Relaxed structures from a DFT study of the gas-phase protolysis AlF3 + HCOOH → Al(HCOO)F2 + HF

They can include metastable forms and fragments. Learned potentials proposed many of the starting structures.

A free molecule (1 Al, 1 C, 2 F, 1 H and 2 O atoms, singlet), relaxed in ωB97X-D3(BJ):
7
pbc="F F F"
Al -0.895 0.278 0.344
F -1.103 0.521 1.955
F -2.14 0.484 -0.708
O 0.214 -1.194 -0.068
C 1.084 -0.336 -0.417
H 2.072 -0.642 -0.795
O 0.767 0.89 -0.311

The reactants' complex (1 Al, 1 C, 3 F, 2 H and 2 O atoms, singlet), relaxed in ωB97X-D3(BJ):
9
pbc="F F F"
Al -1.339 -0.04 0.41
F -0.641 1.521 0.334
F -1.609 -0.557 1.954
F -2.471 -0.308 -0.76
O 0.195 -0.971 -0.162
C 1.306 -0.501 -0.454
H 2.118 -1.175 -0.77
O 1.624 0.746 -0.425
H 0.818 1.285 -0.128
